Relaxed crystal structures

TeO2 (Pbca), relaxed in HSE06:
{"group": "Pbca", "cell": {"a": 12.689, "b": 5.605, "c": 5.603}, "sites": [["Te", "8c", 0.1121, 0.0317, 0.3832], ["O", "8c", 0.0278, 0.6345, 0.1667], ["O", "8c", 0.1587, 0.2248, 0.0925]]}

TeO2 (Fdd2), relaxed in HSE06:
{"group": "Fdd2", "cell": {"a": 8.251, "b": 10.365, "c": 4.599}, "sites": [["Te", "8a", 0, 0, 0], ["O", "16b", 0.1467, 0.0632, 0.2758]]}

TeO2 (P62), relaxed in HSE06:
{"group": "P6_2", "cell": {"a": 6.764, "c": 4.119}, "sites": [["Te", "3b", 0.5, 0, 0], ["O", "6c", 0.4273, 0.1523, 0.3156]]}
